Relaxed structures: Pm-3m Sr3BiN(110) on Cmc21 Si2N2O(110)

2 cells of Sr3BiN(110) on 3 of Si2N2O(110), with [001] along [1-10]; the film is strained by +0.2% and −1.3% in the plane and +0.4% along its normal. The learned potential PET-MAD placed the film on the substrate, for up to three pairs of terminations. DFT then relaxed up to 6 Å on each side of the interface, with the rest of the substrate held and the rest of the film rigid, and the same atoms of each slab alone.

The interface (Bi12N60O24Si48Sr36), relaxed in r2SCAN+rVV10:
180
Lattice="0 5.2174 0 -14.5465 0 0 0 0 53.76" pbc="T T F"
N -13.819 2.259 7.062
N -8.97 2.259 7.062
N -4.121 2.259 7.062
Si -12.316 2.621 7.478
Si -7.467 2.621 7.478
Si -2.618 2.621 7.478
O -11.732 4.103 7.588
O -6.883 4.103 7.588
O -2.034 4.103 7.588
N -11.366 1.462 8.22
N -6.517 1.462 8.22
N -1.668 1.462 8.22
Si -14.519 1.683 8.462
Si -9.67 1.683 8.462
Si -4.821 1.683 8.462
Si -12.12 0.007 8.741
Si -7.272 0.007 8.741
Si -2.423 0.007 8.741
N -13.802 0.19 9.029
N -8.953 0.19 9.029
N -4.104 0.19 9.029
O -14.326 2.77 9.696
O -9.477 2.77 9.696
O -4.628 2.77 9.696
Si -9.701 4.314 10.147
Si -4.852 4.314 10.147
Si -0.003 4.314 10.147
N -11.379 4.71 10.205
N -6.53 4.71 10.205
N -1.681 4.71 10.205
N -13.799 4.506 11.686
N -8.95 4.506 11.686
N -4.102 4.506 11.686
Si -12.126 4.879 11.749
Si -7.277 4.879 11.749
Si -2.429 4.879 11.749
O -11.867 1.174 12.28
O -7.019 1.174 12.28
O -2.17 1.174 12.28
N -11.373 3.775 12.84
N -6.524 3.775 12.84
N -1.675 3.775 12.84
Si -9.699 4.005 13.156
Si -4.85 4.005 13.156
Si -0.001 4.005 13.156
Si -12.123 2.328 13.394
Si -7.274 2.328 13.394
Si -2.425 2.328 13.394
N -13.797 2.558 13.71
N -8.948 2.558 13.71
N -4.1 2.558 13.71
O -14.292 5.16 14.271
O -9.443 5.16 14.271
O -4.594 5.16 14.271
Si -9.699 1.455 14.806
Si -4.85 1.455 14.806
Si -0.001 1.455 14.806
N -11.373 1.84 14.871
N -6.524 1.84 14.871
N -1.675 1.84 14.871
N -13.797 1.605 16.348
N -8.948 1.605 16.348
N -4.1 1.605 16.348
Si -12.123 1.991 16.413
Si -7.274 1.991 16.413
Si -2.425 1.991 16.413
O -11.867 3.503 16.948
O -7.019 3.503 16.948
O -2.17 3.503 16.948
N -11.373 0.887 17.508
N -6.524 0.887 17.508
N -1.675 0.887 17.508
Si -9.699 1.118 17.825
Si -4.85 1.118 17.825
Si -0.001 1.118 17.825
Si -12.123 4.658 18.062
Si -7.274 4.658 18.062
Si -2.425 4.658 18.062
N -13.797 4.888 18.378
N -8.948 4.888 18.378
N -4.1 4.888 18.378
O -14.292 2.272 18.939
O -9.443 2.272 18.939
O -4.594 2.272 18.939
Si -9.69 3.785 19.488
Si -4.859 3.776 19.46
Si 0 3.781 19.47
N -1.671 4.127 19.523
N -6.527 4.163 19.533
N -11.372 4.181 19.553
N -4.088 3.857 20.993
N -13.798 3.958 21.03
N -8.955 3.96 21.039
Si -2.45 4.36 21.033
Si -12.111 4.338 21.093
Si -7.267 4.33 21.082
O -2.277 0.735 21.322
O -7.096 0.643 21.557
O -11.928 0.63 21.677
N -6.532 3.201 22.155
N -11.35 3.262 22.225
N -1.701 3.332 22.252
Si -4.855 3.274 22.426
Si -14.541 3.533 22.518
Si -9.646 3.514 22.549
Si -2.466 1.725 22.611
Si -7.229 1.726 22.781
Si -12.066 1.781 22.817
N -4.112 1.872 23.077
N -8.904 2.075 23.118
N -13.743 2.144 23.178
O -4.509 4.391 23.574
O -14.225 4.704 23.701
O -9.539 4.686 23.731
N -1.737 1.153 23.965
Si -0.122 1.072 24.213
N -6.462 1.215 24.162
Si -4.888 0.64 24.273
Si -9.663 1.065 24.302
N -11.348 1.415 24.316
Sr -12.004 4.119 24.786
Sr -2.362 4.108 24.884
N -4.372 0.373 25.888
Sr -5.708 2.781 25.914
Bi -8.675 1.643 26.821
Bi -0.725 1.734 26.85
Sr -12.003 1.654 26.959
N -12.072 4.374 27.078
Sr -3.125 4.994 28.293
Sr -10.225 4.301 28.481
Sr -13.936 4.371 28.536
Sr -6.761 4.729 28.64
Bi -4.916 2.082 30.23
N -1.367 4.616 30.29
Sr -8.582 1.926 30.422
Sr -1.227 1.974 30.354
N -8.402 4.561 30.37
Bi -12.124 1.909 30.55
Sr -13.971 4.566 32.204
Sr -10.334 4.566 32.204
Sr -6.697 4.566 32.204
Sr -3.061 4.566 32.204
Sr -12.152 1.957 34.053
Bi -8.516 1.957 34.053
Sr -4.879 1.957 34.053
Bi -1.242 1.957 34.053
N -12.152 4.566 34.053
N -4.879 4.566 34.053
Sr -13.971 4.566 35.901
Sr -10.334 4.566 35.901
Sr -6.697 4.566 35.901
Sr -3.061 4.566 35.901
Bi -12.152 1.957 37.749
Sr -8.516 1.957 37.749
Bi -4.879 1.957 37.749
Sr -1.242 1.957 37.749
N -8.516 4.566 37.749
N -1.242 4.566 37.749
Sr -13.971 4.566 39.598
Sr -10.334 4.566 39.598
Sr -6.697 4.566 39.598
Sr -3.061 4.566 39.598
Sr -12.152 1.957 41.446
Bi -8.516 1.957 41.446
Sr -4.879 1.957 41.446
Bi -1.242 1.957 41.446
N -12.152 4.566 41.446
N -4.879 4.566 41.446
Sr -14.101 4.565 43.125
Sr -6.827 4.565 43.125
Sr -10.459 4.566 43.479
Sr -3.186 4.566 43.479
Bi -12.273 1.96 45.007
Bi -5 1.96 45.007
N -8.32 4.564 45.144
N -1.046 4.564 45.144
Sr -8.739 1.959 45.213
Sr -1.465 1.959 45.213
Sr -13.727 4.569 46.547
Sr -6.454 4.569 46.547
